Relaxed structures from a DFT study of these cases:
- the reaction Hf* + 4 F* → Hf vacancy + HfF4(g) at a top Hf atom (originally bonded to 6 F) on HfF4(100)
- the reaction Hf(HCOO)* + 3 F* → Hf vacancy + HfF3(HCOO)(g) at a top Hf atom (originally bonded to 6 F) on HfF4(100)
- the reaction Hf* + F* + HCOOH(g) → Hf(HCOO)* + HF(g) at a top Hf atom (originally bonded to 6 F) on HfF4(100)
- the etch reaction HfF4(s) + HCOOH(g) → HfF3(HCOO)(g) + HF(g) of bulk HfF4 (C2/c)
- the reaction Hf* + 4 F* + HCOOH(g) → Hf vacancy + HfF3(HCOO)(g) + HF(g) at a top Hf atom (originally bonded to 6 F) on HfF4(100)
- a top Hf atom (originally bonded to 6 F) carrying 1 HCOO (the surface has 1 F fewer) on HfF4(100)

They can include metastable forms and reference structures, such as a clean host or a free molecule. Learned potentials proposed many of the starting structures, and made any amorphous part.

A slab (1 C, 127 F, 1 H, 32 Hf and 2 O atoms), relaxed in r2SCAN+rVV10 with the first 54 atoms held:
163
Lattice="12.5099 0 0 -3.1301 12.1119 0 0 0 32.5" pbc="T T F"
F 6.862 3.337 6
F -0.847 4.198 6.009
F -0.958 9.393 6
F 3.844 10.254 6.009
F 12.185 1.041 6.611
F 3.534 3.062 6.595
F 4.365 7.097 6.611
F 8.224 9.118 6.595
F 9.27 5.714 6.898
F 1.45 11.769 6.898
F 7.005 0.626 7.086
F -0.815 6.682 7.086
F 9.272 3.13 7.294
F 1.452 9.186 7.294
Hf 7.364 2.529 7.61
Hf 10.753 4.718 7.566
Hf -0.456 8.585 7.61
Hf 2.933 10.774 7.566
F 1.586 2.205 8.095
F 6.276 8.261 8.095
F 4.196 5.037 8.199
F 8.885 11.093 8.199
F 5.468 2.561 8.308
F 10.158 8.617 8.308
F 11.482 2.902 8.389
F 3.661 8.958 8.389
Hf -0.117 1.059 8.47
Hf 3.429 3.119 8.461
Hf 4.573 7.115 8.47
Hf 8.118 9.175 8.461
F 7.421 4.031 8.985
F -0.319 5.206 9.028
F -0.399 10.087 8.985
F 4.371 11.262 9.028
F 1.973 4.347 9.243
F 6.662 10.404 9.243
F 10.512 0.708 9.254
F 3.602 1.217 9.28
F 8.157 1.512 9.276
F 6.129 6.044 9.302
F 2.691 6.764 9.254
F 8.292 7.274 9.28
F 0.337 7.568 9.277
F -1.691 12.1 9.302
F 9.638 5.04 9.384
F 1.818 11.096 9.384
F 0.243 1.979 10.409
F 4.248 3.604 10.396
Hf 7.881 5.522 10.368
Hf 1.084 5.927 10.354
F 4.932 8.034 10.41
F 8.938 9.661 10.396
Hf 0.06 11.578 10.368
Hf 5.774 11.983 10.354
F 7.158 0.301 11.419
F 6.287 4.601 11.422
F 2.777 5.403 11.419
F -0.666 6.363 11.411
F -1.536 10.649 11.41
F 7.471 11.456 11.408
F 4.668 0.397 11.503
F 2.285 0.91 11.523
F 9.436 1.508 11.523
F 8.659 3.91 11.456
F 0.604 4.206 11.453
F 9.35 6.451 11.503
F 6.976 6.977 11.524
F 1.616 7.579 11.503
F 0.845 9.981 11.471
F 5.304 10.257 11.452
F 0.002 0.392 12.343
Hf 0.913 2.274 12.332
F 2.78 3.075 12.33
Hf 4.386 4.426 12.313
Hf 5.603 8.323 12.336
Hf 9.074 10.486 12.308
F 4.685 6.447 12.354
F 7.471 9.139 12.371
F 11.421 2.569 12.717
F 3.602 8.636 12.702
F 9.852 8.631 12.739
F 5.164 2.577 12.756
Hf 5.961 0.711 13.115
F 7.549 2.068 13.096
Hf 9.425 2.873 13.124
F 10.338 4.755 13.057
Hf 10.65 6.771 13.109
F -0.269 8.128 13.081
Hf 1.611 8.923 13.128
F 2.509 10.811 13.093
F 0.9 3.616 13.933
F 5.574 9.665 13.931
F -2.124 10.826 13.92
F 4.469 11.826 13.949
F 4.018 0.529 13.985
F 9.721 0.991 14.042
F 1.615 1.227 14.026
F 8.08 4.2 14.006
F 3.168 4.846 13.964
F 5.68 4.786 13.952
F -0.229 5.791 13.953
F 8.726 6.576 14.005
F 1.912 7.023 13.973
F 0.263 10.233 14.027
F 7.856 10.987 13.957
F 6.288 7.271 14.052
F 6.096 1.424 15.044
F 10.174 3.221 15.037
F -1.719 7.524 15.034
Hf 1.442 5.283 15.064
Hf 7.159 5.697 15.113
F 2.354 9.231 15.061
Hf 6.113 11.308 15.075
Hf -0.662 11.748 15.08
F 7.048 9.719 15.99
F 0.706 0.002 16.145
F 2.201 3.671 16.148
F 8.34 0.749 16.172
F 6.75 3.862 16.164
F -0.175 4.447 16.16
F 8.882 5.184 16.219
F 2.91 6.061 16.237
F 0.538 6.833 16.184
F -1.099 10.005 16.193
F 4.531 10.411 16.192
F 1.1 11.295 16.181
F 5.461 5.97 16.316
F 2.83 1.178 16.411
F 7.584 7.235 16.387
F 7.475 12.095 16.454
Hf 6.915 1.99 16.983
Hf 10.464 4.115 16.963
Hf -0.936 8.075 16.964
Hf 2.617 10.174 17.004
F 4.873 2.301 17.087
F 11.478 2.274 17.058
F 9.577 8.494 17.097
F 6.242 0.059 17.338
F 8.821 2.886 17.299
F 10.872 6.131 17.299
F 0.906 9.014 17.25
F 3.442 8.303 17.351
Hf 12.031 0.477 17.813
Hf 7.624 8.837 17.843
Hf 2.989 2.691 17.851
F 4.127 4.418 17.932
Hf 4.213 6.488 17.895
F 5.811 7.843 17.997
F 8.992 10.615 18.145
F 1.227 1.459 18.293
F 6.539 10.271 18.512
F 6.843 2.212 18.84
F 10.715 4.042 18.827
O 1.684 4.053 18.789
O 2.277 6.222 18.779
F -0.928 8.124 18.843
F 2.567 10.214 18.878
C 1.527 5.271 19.098
F 11.169 0.8 19.442
F 8.203 7.953 19.4
F 3.601 1.949 19.461
H 0.633 5.511 19.687
F 4.781 6.233 19.671

A slab (1 C, 127 F, 1 H, 32 Hf and 2 O atoms), relaxed in r2SCAN+rVV10 with the first 54 atoms held:
163
Lattice="12.5099 0 0 -3.1301 12.1119 0 0 0 32.5" pbc="T T F"
F 6.862 3.337 6
F -0.847 4.198 6.009
F -0.958 9.393 6
F 3.844 10.254 6.009
F 12.185 1.041 6.611
F 3.534 3.062 6.595
F 4.365 7.097 6.611
F 8.224 9.118 6.595
F 9.27 5.714 6.898
F 1.45 11.769 6.898
F 7.005 0.626 7.086
F -0.815 6.682 7.086
F 9.272 3.13 7.294
F 1.452 9.186 7.294
Hf 7.364 2.529 7.61
Hf 10.753 4.718 7.566
Hf -0.456 8.585 7.61
Hf 2.933 10.774 7.566
F 1.586 2.205 8.095
F 6.276 8.261 8.095
F 4.196 5.037 8.199
F 8.885 11.093 8.199
F 5.468 2.561 8.308
F 10.158 8.617 8.308
F 11.482 2.902 8.389
F 3.661 8.958 8.389
Hf -0.117 1.059 8.47
Hf 3.429 3.119 8.461
Hf 4.573 7.115 8.47
Hf 8.118 9.175 8.461
F 7.421 4.031 8.985
F -0.319 5.206 9.028
F -0.399 10.087 8.985
F 4.371 11.262 9.028
F 1.973 4.347 9.243
F 6.662 10.404 9.243
F 10.512 0.708 9.254
F 3.602 1.217 9.28
F 8.157 1.512 9.276
F 6.129 6.044 9.302
F 2.691 6.764 9.254
F 8.292 7.274 9.28
F 0.337 7.568 9.277
F -1.691 12.1 9.302
F 9.638 5.04 9.384
F 1.818 11.096 9.384
F 0.243 1.979 10.409
F 4.248 3.604 10.396
Hf 7.881 5.522 10.368
Hf 1.084 5.927 10.354
F 4.932 8.034 10.41
F 8.938 9.661 10.396
Hf 0.06 11.578 10.368
Hf 5.774 11.983 10.354
F 7.156 0.32 11.412
F 6.288 4.599 11.418
F 2.78 5.402 11.411
F -0.669 6.359 11.405
F -1.537 10.65 11.407
F 7.467 11.456 11.416
F 4.669 0.399 11.497
F 2.286 0.912 11.523
F 9.432 1.51 11.525
F 8.664 3.91 11.46
F 0.611 4.205 11.457
F 9.35 6.445 11.508
F 6.977 6.977 11.524
F 1.619 7.576 11.507
F 0.841 9.982 11.475
F 5.298 10.261 11.454
F 0 0.389 12.344
Hf 0.915 2.271 12.335
F 2.784 3.075 12.343
Hf 4.384 4.427 12.31
F 4.688 6.447 12.346
Hf 5.603 8.326 12.335
Hf 9.076 10.483 12.308
F 7.469 9.141 12.364
F 11.424 2.575 12.713
F 3.604 8.637 12.703
F 9.849 8.627 12.738
F 5.168 2.575 12.751
Hf 5.959 0.71 13.112
F 7.553 2.07 13.132
Hf 9.431 2.872 13.129
F 10.34 4.755 13.076
Hf 10.655 6.771 13.11
F -0.272 8.13 13.065
Hf 1.612 8.922 13.128
F 2.508 10.813 13.084
F 0.906 3.605 13.942
F 5.685 4.777 13.937
F 3.164 4.883 13.949
F -0.209 5.784 13.924
F 5.591 9.663 13.941
F -2.107 10.815 13.913
F 4.489 11.829 13.909
F 3.998 0.508 13.965
F 9.752 0.982 14.024
F 1.602 1.218 14.032
F 8.089 4.215 13.989
F 8.721 6.593 14.006
F 1.905 7.044 13.996
F 6.282 7.267 14.046
F 7.877 10.965 13.976
F 0.274 10.208 14.061
F -1.707 7.51 15.035
F 2.399 9.257 15.049
F 6.05 1.389 15.053
F 10.166 3.201 15.053
Hf 1.434 5.273 15.07
Hf 7.162 5.689 15.091
Hf 6.122 11.328 15.066
Hf -0.667 11.742 15.087
F 8.301 0.788 16.125
F 2.302 3.716 16.116
F 6.773 3.878 16.137
F -0.181 4.429 16.142
F 7.022 9.744 16.052
F -2.45 12.081 16.141
F 8.901 5.212 16.212
F 2.903 6.123 16.245
F 0.525 6.817 16.167
F -1.086 9.994 16.217
F 4.525 10.506 16.156
F 1.099 11.302 16.192
F 5.423 5.946 16.269
F 2.818 1.187 16.398
F 7.527 7.242 16.382
F 10.567 0.029 16.466
Hf 6.878 2.008 16.979
Hf 10.463 4.115 16.986
Hf -0.921 8.063 16.98
Hf 2.642 10.186 16.969
F 11.524 2.286 17.144
F 4.869 2.463 17.081
F 9.575 8.465 17.086
F 3.725 8.381 17.158
F 0.97 8.984 17.207
F 8.801 2.89 17.272
F 10.894 6.13 17.342
F 6.201 0.073 17.383
Hf 12.023 0.446 17.829
Hf 4.161 6.527 17.821
Hf 2.908 2.665 17.892
Hf 7.61 8.748 17.868
F 8.825 10.568 18.131
F 3.989 4.538 18.171
F 5.933 7.437 18.271
F 1.29 1.208 18.359
F 6.339 10.002 18.548
F 1.536 3.768 18.625
O 2.169 6.734 18.703
F 6.847 2.221 18.84
F -0.928 8.256 18.846
F 2.69 10.058 18.846
F 10.56 4.043 18.854
F 3.666 1.931 19.447
F 8.321 7.995 19.437
F 11.156 0.739 19.462
C 2.693 6.843 19.847
O 3.962 6.751 19.933
H 2.083 7.02 20.737

A slab (1 C, 127 F, 1 H, 32 Hf and 2 O atoms), relaxed in r2SCAN+rVV10 with the first 54 atoms held:
163
Lattice="12.5099 0 0 -3.1301 12.1119 0 0 0 32.5" pbc="T T F"
F 6.862 3.337 6
F -0.847 4.198 6.009
F -0.958 9.393 6
F 3.844 10.254 6.009
F 12.185 1.041 6.611
F 3.534 3.062 6.595
F 4.365 7.097 6.611
F 8.224 9.118 6.595
F 9.27 5.714 6.898
F 1.45 11.769 6.898
F 7.005 0.626 7.086
F -0.815 6.682 7.086
F 9.272 3.13 7.294
F 1.452 9.186 7.294
Hf 7.364 2.529 7.61
Hf 10.753 4.718 7.566
Hf -0.456 8.585 7.61
Hf 2.933 10.774 7.566
F 1.586 2.205 8.095
F 6.276 8.261 8.095
F 4.196 5.037 8.199
F 8.885 11.093 8.199
F 5.468 2.561 8.308
F 10.158 8.617 8.308
F 11.482 2.902 8.389
F 3.661 8.958 8.389
Hf -0.117 1.059 8.47
Hf 3.429 3.119 8.461
Hf 4.573 7.115 8.47
Hf 8.118 9.175 8.461
F 7.421 4.031 8.985
F -0.319 5.206 9.028
F -0.399 10.087 8.985
F 4.371 11.262 9.028
F 1.973 4.347 9.243
F 6.662 10.404 9.243
F 10.512 0.708 9.254
F 3.602 1.217 9.28
F 8.157 1.512 9.276
F 6.129 6.044 9.302
F 2.691 6.764 9.254
F 8.292 7.274 9.28
F 0.337 7.568 9.277
F -1.691 12.1 9.302
F 9.638 5.04 9.384
F 1.818 11.096 9.384
F 0.243 1.979 10.409
F 4.248 3.604 10.396
Hf 7.881 5.522 10.368
Hf 1.084 5.927 10.354
F 4.932 8.034 10.41
F 8.938 9.661 10.396
Hf 0.06 11.578 10.368
Hf 5.774 11.983 10.354
F 7.156 0.316 11.411
F 6.286 4.601 11.414
F 2.783 5.399 11.415
F -0.668 6.357 11.408
F 0.835 9.963 11.449
F -1.535 10.658 11.414
F 7.467 11.456 11.411
F 4.664 0.407 11.491
F 2.289 0.926 11.515
F 9.435 1.512 11.525
F 8.664 3.916 11.47
F 0.612 4.204 11.456
F 9.35 6.438 11.515
F 6.978 6.979 11.523
F 1.621 7.557 11.523
F 5.299 10.26 11.453
F 0.002 0.389 12.34
Hf 0.916 2.276 12.335
Hf 4.388 4.431 12.316
Hf 5.603 8.326 12.335
Hf 9.072 10.482 12.306
F 2.787 3.086 12.368
F 4.693 6.45 12.352
F 7.47 9.139 12.37
F 5.169 2.578 12.742
F 11.425 2.572 12.72
F 3.602 8.629 12.702
F 9.858 8.621 12.728
F 2.507 10.813 13.028
Hf 5.953 0.713 13.103
F 7.551 2.068 13.115
Hf 9.429 2.872 13.136
F 10.346 4.753 13.091
Hf 10.662 6.764 13.115
F -0.262 8.119 13.079
Hf 1.611 8.926 13.117
F 0.914 3.613 13.946
F 5.704 4.78 13.932
F -0.187 5.785 13.939
F 5.568 9.67 13.931
F -2.139 10.803 13.919
F 4.452 11.827 13.938
F 4.013 0.512 13.975
F 9.727 0.979 14.024
F 1.61 1.214 14.017
F 8.094 4.199 14.024
F 3.183 4.915 13.98
F 8.723 6.594 14.016
F 0.25 10.237 13.997
F 7.856 10.976 13.961
F 1.931 7.058 14.061
F 6.296 7.28 14.053
F 6.057 1.437 15.039
F -1.701 7.497 15.035
F 2.352 9.322 15.011
F 10.186 3.189 15.056
Hf 1.451 5.265 15.101
Hf 7.165 5.704 15.112
Hf 6.108 11.322 15.062
Hf -0.682 11.73 15.069
F 7.026 9.715 15.999
F 8.299 0.782 16.131
F 2.347 3.648 16.069
F -2.463 12.1 16.116
F 6.748 3.906 16.175
F -0.159 4.417 16.155
F 8.917 5.206 16.209
F 5.395 5.967 16.229
F 0.53 6.825 16.187
F -1.094 9.977 16.184
F 4.536 10.496 16.184
F 1.073 11.286 16.185
F 2.809 1.147 16.39
F 2.809 5.995 16.502
F 7.502 7.205 16.463
F 7.442 12.106 16.455
Hf 6.865 2.011 16.952
Hf 10.469 4.104 16.989
Hf -0.928 8.061 16.978
F 3.571 8.336 16.971
F 9.56 8.433 17.035
Hf 2.63 10.186 16.961
F 4.841 2.441 17.073
F 11.521 2.27 17.153
F 8.789 2.885 17.255
F 10.909 6.117 17.344
F 0.952 8.992 17.259
F 6.182 0.092 17.359
Hf 12.009 0.418 17.833
Hf 7.66 8.851 17.845
Hf 2.836 2.606 17.869
Hf 4.24 6.629 17.851
F 5.777 7.929 18.125
F 9.042 10.549 18.106
F 1.288 1.138 18.379
O 3.959 4.431 18.4
F 1.405 3.704 18.491
F 6.613 10.319 18.515
F 6.804 2.278 18.821
F -1.001 8.27 18.837
F 2.802 10.062 18.822
F 10.529 4.029 18.857
C 4.968 4.494 19.213
O 5.616 5.555 19.209
F 3.085 6.944 19.296
F 3.639 1.91 19.438
F 8.211 7.962 19.406
F 11.143 0.702 19.464
H 5.204 3.643 19.853

A slab (1 C, 127 F, 1 H, 32 Hf and 2 O atoms), relaxed in r2SCAN+rVV10 with the first 54 atoms held:
163
Lattice="12.5099 0 0 -3.1301 12.1119 0 0 0 32.5" pbc="T T F"
F 6.862 3.337 6
F -0.847 4.198 6.009
F -0.958 9.393 6
F 3.844 10.254 6.009
F 12.185 1.041 6.611
F 3.534 3.062 6.595
F 4.365 7.097 6.611
F 8.224 9.118 6.595
F 9.27 5.714 6.898
F 1.45 11.769 6.898
F 7.005 0.626 7.086
F -0.815 6.682 7.086
F 9.272 3.13 7.294
F 1.452 9.186 7.294
Hf 7.364 2.529 7.61
Hf 10.753 4.718 7.566
Hf -0.456 8.585 7.61
Hf 2.933 10.774 7.566
F 1.586 2.205 8.095
F 6.276 8.261 8.095
F 4.196 5.037 8.199
F 8.885 11.093 8.199
F 5.468 2.561 8.308
F 10.158 8.617 8.308
F 11.482 2.902 8.389
F 3.661 8.958 8.389
Hf -0.117 1.059 8.47
Hf 3.429 3.119 8.461
Hf 4.573 7.115 8.47
Hf 8.118 9.175 8.461
F 7.421 4.031 8.985
F -0.319 5.206 9.028
F -0.399 10.087 8.985
F 4.371 11.262 9.028
F 1.973 4.347 9.243
F 6.662 10.404 9.243
F 10.512 0.708 9.254
F 3.602 1.217 9.28
F 8.157 1.512 9.276
F 6.129 6.044 9.302
F 2.691 6.764 9.254
F 8.292 7.274 9.28
F 0.337 7.568 9.277
F -1.691 12.1 9.302
F 9.638 5.04 9.384
F 1.818 11.096 9.384
F 0.243 1.979 10.409
F 4.248 3.604 10.396
Hf 7.881 5.522 10.368
Hf 1.084 5.927 10.354
F 4.932 8.034 10.41
F 8.938 9.661 10.396
Hf 0.06 11.578 10.368
Hf 5.774 11.983 10.354
F 7.152 0.323 11.407
F 6.287 4.602 11.427
F 2.785 5.403 11.408
F -0.673 6.349 11.404
F -1.534 10.647 11.405
F 7.47 11.458 11.412
F 4.67 0.401 11.495
F 2.286 0.91 11.521
F 9.421 1.509 11.531
F 8.66 3.91 11.457
F 0.615 4.204 11.454
F 9.339 6.446 11.521
F 6.975 6.979 11.523
F 1.627 7.574 11.503
F 0.846 9.988 11.48
F 5.298 10.262 11.454
F 0.003 0.388 12.347
Hf 0.912 2.267 12.334
F 2.78 3.074 12.342
Hf 4.381 4.427 12.313
Hf 5.605 8.327 12.335
Hf 9.08 10.483 12.305
F 4.69 6.449 12.355
F 7.472 9.143 12.363
F 11.414 2.578 12.701
F 3.608 8.637 12.699
F 9.845 8.628 12.74
F 5.163 2.576 12.763
F -0.271 8.127 13.031
Hf 5.96 0.707 13.108
F 7.547 2.081 13.139
Hf 9.422 2.886 13.131
F 10.333 4.76 13.074
Hf 10.654 6.775 13.115
Hf 1.616 8.912 13.128
F 2.509 10.81 13.097
F 0.88 3.598 13.931
F 3.15 4.88 13.944
F -0.221 5.784 13.936
F 5.601 9.665 13.937
F -2.097 10.808 13.914
F 4.508 11.834 13.881
F 3.995 0.492 13.956
F 9.765 1.001 14.022
F 1.614 1.216 14.029
F 8.076 4.24 13.997
F 5.666 4.789 13.962
F 1.891 7.032 14.001
F 7.885 10.981 13.962
F 8.74 6.603 14.062
F 6.291 7.271 14.054
F 0.278 10.177 14.078
F 6.048 1.366 15.05
F -1.661 7.549 15.025
F 2.423 9.228 15.04
Hf 6.133 11.345 15.046
F 10.146 3.225 15.058
Hf 1.422 5.247 15.071
Hf 7.135 5.699 15.123
Hf -0.653 11.732 15.087
F 7.067 9.762 16.023
F 8.306 0.798 16.102
F 2.281 3.653 16.067
F 6.747 3.867 16.138
F -0.2 4.424 16.138
F 4.561 10.511 16.139
F -2.454 12.099 16.12
F 0.541 6.795 16.193
F 1.145 11.271 16.174
F 8.855 5.225 16.263
F 5.435 5.979 16.337
F 2.877 6.06 16.271
F -1.057 10.016 16.252
F 2.831 1.141 16.417
F 7.49 7.274 16.436
F 10.573 0.041 16.454
Hf 6.869 1.993 16.98
Hf 10.442 4.131 16.994
Hf -0.887 8.07 16.974
F 9.6 8.471 17.024
Hf 2.692 10.149 16.958
F 4.864 2.412 17.082
F 3.831 8.348 17.093
F 11.509 2.311 17.165
F 1.014 8.957 17.226
F 8.792 2.889 17.27
F 10.885 6.145 17.322
F 6.232 0.048 17.383
Hf 12.025 0.47 17.814
Hf 7.693 8.828 17.832
Hf 2.886 2.645 17.882
Hf 4.064 6.486 17.893
F 3.928 4.474 18.108
F 8.921 10.588 18.098
F 1.291 1.183 18.374
F 1.467 3.74 18.537
O 6.027 7.487 18.541
F 6.427 10.1 18.507
F 6.847 2.224 18.84
F 2.477 6.847 18.828
F -0.955 8.271 18.833
F 2.814 10.018 18.826
F 10.508 4.079 18.864
F 11.117 0.694 19.436
F 8.433 8.141 19.443
F 3.641 1.95 19.457
C 5.928 6.935 19.711
O 4.956 6.185 19.897
H 6.688 7.139 20.467

A molecule (1 C, 3 F, 1 H, 1 Hf and 2 O atoms), relaxed in r2SCAN+rVV10:
8
pbc="F F F"
Hf 0.25 -0.543 0.775
F 1.189 -2.154 0.461
F -1.295 -1.126 1.679
F 1.422 0.428 1.884
O -0.733 1.265 -0.081
C -0.406 0.878 -1.234
O 0.242 -0.211 -1.364
H -0.669 1.464 -2.121
